Relaxed structures: P63/mmc Co(10-11) on P42/mnm SnO2(100)

4 cells of Co(10-11) on 3 of SnO2(100), with [1-10-1] along [01-1]; the film is strained by +4.3% and −2.1% in the plane and −1.2% along its normal. The learned potential PET-MAD placed the film on the substrate, for up to three pairs of terminations. DFT then relaxed up to 6 Å on each side of the interface, with the rest of the substrate held and the rest of the film rigid, and the same atoms of each slab alone.

The interface (Co56O48Sn24), relaxed in r2SCAN+rVV10:
128
Lattice="3.2048 4.7519 0 -6.4097 4.7519 0 0 0 44.8" pbc="T T F"
O -0.001 1.725 6.782
O -3.206 6.477 6.782
O -0.001 6.477 6.782
Sn -1.603 2.321 7.817
Sn -4.808 7.073 7.817
Sn -1.603 7.073 7.817
O -3.205 3.425 8.676
O 0 3.425 8.676
O -3.205 8.177 8.676
O -4.809 5.725 9.334
O -1.604 5.725 9.334
O 1.601 5.725 9.334
Sn -0.001 0.005 10.218
Sn -3.206 4.757 10.218
Sn -0.001 4.757 10.218
O -4.809 3.822 11.126
O -1.604 3.822 11.126
O 1.601 3.822 11.126
O 0 1.451 11.677
O -3.205 6.203 11.677
O 0 6.203 11.677
Sn -1.602 2.376 12.59
Sn 1.602 2.376 12.59
Sn -1.602 7.128 12.59
O -3.205 3.299 13.514
O 0 3.3 13.514
O -3.205 8.052 13.514
O -4.807 5.676 14.043
O -1.602 5.676 14.043
O 1.602 5.676 14.043
Sn 0 0 14.966
Sn -3.205 4.752 14.966
Sn 0 4.752 14.966
O -4.807 3.828 15.89
O -1.602 3.828 15.89
O 1.602 3.828 15.89
O 0 1.452 16.419
O -3.205 6.204 16.419
O 0 6.204 16.419
Sn -1.602 2.376 17.342
Sn 1.602 2.376 17.342
Sn -1.602 7.128 17.342
O -3.205 3.299 18.266
O 0 3.3 18.266
O -3.205 8.052 18.266
O -4.807 5.676 18.795
O -1.602 5.676 18.795
O 1.602 5.676 18.795
Sn 0 0 19.718
Sn -3.205 4.752 19.718
Sn 0 4.752 19.718
O -4.803 3.842 20.663
O -1.612 3.848 20.659
O 1.61 3.845 20.655
O 0.004 1.488 21.128
O -3.202 6.247 21.124
O -0.004 6.204 21.164
Sn -1.592 2.373 22.074
Sn -4.798 7.126 22.091
Sn -1.617 7.109 22.086
O 0.014 3.295 23.01
O -3.221 3.166 23.092
O -3.193 7.996 23.104
O -4.774 5.568 23.408
O -1.671 5.565 23.477
O 1.652 5.593 23.451
Sn -0.017 4.805 24.403
Sn -3.203 4.652 24.518
Sn -6.365 4.808 24.457
O -1.516 3.527 25.347
O 1.359 2.803 25.571
O -2.175 6.836 26.002
Co -4.615 3.792 26.697
Co -5.462 6.043 26.658
Co 0.219 3.803 26.751
Co -0.572 6.137 26.837
Co -3.775 7.909 27.002
Co -2.19 3.155 27.053
Co -3.046 5.534 27.136
Co 1.784 5.591 27.117
Co -0.393 2.295 28.646
Co -5.98 4.669 28.631
Co -1.176 4.69 28.643
Co -1.96 7.087 28.716
Co -3.571 4.071 28.93
Co 1.248 4.096 28.918
Co -4.399 6.478 28.887
Co 0.417 6.473 28.993
Co -0.963 0.854 30.52
Co -1.767 3.234 30.517
Co -2.579 5.598 30.513
Co -3.391 7.976 30.509
Co 0.658 2.626 30.818
Co -4.946 5.003 30.818
Co -0.138 4.996 30.829
Co -0.948 7.375 30.849
Co -2.349 1.788 32.392
Co -3.15 4.164 32.392
Co 1.657 4.164 32.392
Co -3.951 6.54 32.392
Co 0.092 1.15 32.702
Co -0.709 3.526 32.702
Co -1.51 5.902 32.702
Co -2.311 8.278 32.702
Co 1.081 2.713 34.254
Co -4.527 5.089 34.254
Co 0.28 5.089 34.254
Co -0.521 7.465 34.254
Co -1.285 2.075 34.564
Co -2.086 4.451 34.564
Co 2.721 4.451 34.564
Co -2.887 6.827 34.564
Co 0.505 1.262 36.116
Co -0.296 3.638 36.116
Co -1.097 6.014 36.116
Co -1.899 8.39 36.116
Co -2.662 3 36.426
Co -3.463 5.376 36.426
Co 1.344 5.376 36.426
Co -4.265 7.752 36.426
Co -0.872 2.186 37.978
Co -1.673 4.562 37.978
Co -2.475 6.938 37.978
Co -3.276 9.314 37.978
Co -4.039 3.924 38.288
Co 0.768 3.925 38.288
Co -4.841 6.3 38.288
Co -0.033 6.3 38.288

The strained slab of P63/mmc Co(10-11) alone (Co56), relaxed in r2SCAN+rVV10:
56
Lattice="3.2048 4.7519 0 -6.4097 4.7519 0 0 0 25.6" pbc="T T F"
Co -4.584 3.714 7.066
Co 0.223 3.714 7.066
Co -5.385 6.09 7.066
Co -0.578 6.09 7.066
Co -2.076 3.117 7.352
Co -2.877 5.493 7.352
Co 1.93 5.493 7.352
Co -3.678 7.869 7.352
Co -0.361 2.291 8.905
Co -5.969 4.667 8.905
Co -1.162 4.667 8.905
Co -1.963 7.043 8.905
Co -3.501 4.035 9.202
Co 1.306 4.035 9.202
Co -4.303 6.411 9.202
Co 0.505 6.411 9.202
Co -0.931 0.833 10.769
Co -1.733 3.209 10.769
Co -2.534 5.585 10.769
Co -3.335 7.961 10.769
Co 0.746 2.575 11.093
Co -4.863 4.951 11.093
Co -0.056 4.951 11.093
Co -0.857 7.327 11.093
Co -2.288 1.753 12.645
Co -3.089 4.128 12.645
Co 1.719 4.129 12.645
Co -3.89 6.505 12.645
Co 0.154 1.115 12.955
Co -0.647 3.491 12.955
Co -1.449 5.867 12.955
Co -2.25 8.243 12.955
Co 1.143 2.677 14.507
Co -4.466 5.053 14.507
Co 0.341 5.053 14.507
Co -0.46 7.429 14.507
Co -1.224 2.039 14.817
Co -2.025 4.415 14.817
Co 2.783 4.415 14.817
Co -2.826 6.791 14.817
Co 0.566 1.226 16.369
Co -0.235 3.602 16.369
Co -1.036 5.978 16.369
Co -1.837 8.354 16.369
Co -2.601 2.964 16.679
Co -3.402 5.34 16.679
Co 1.405 5.34 16.679
Co -4.203 7.716 16.679
Co -0.811 2.151 18.231
Co -1.612 4.527 18.231
Co -2.413 6.903 18.231
Co -3.214 9.279 18.231
Co -3.978 3.889 18.541
Co 0.829 3.889 18.541
Co -4.779 6.265 18.541
Co 0.028 6.265 18.541
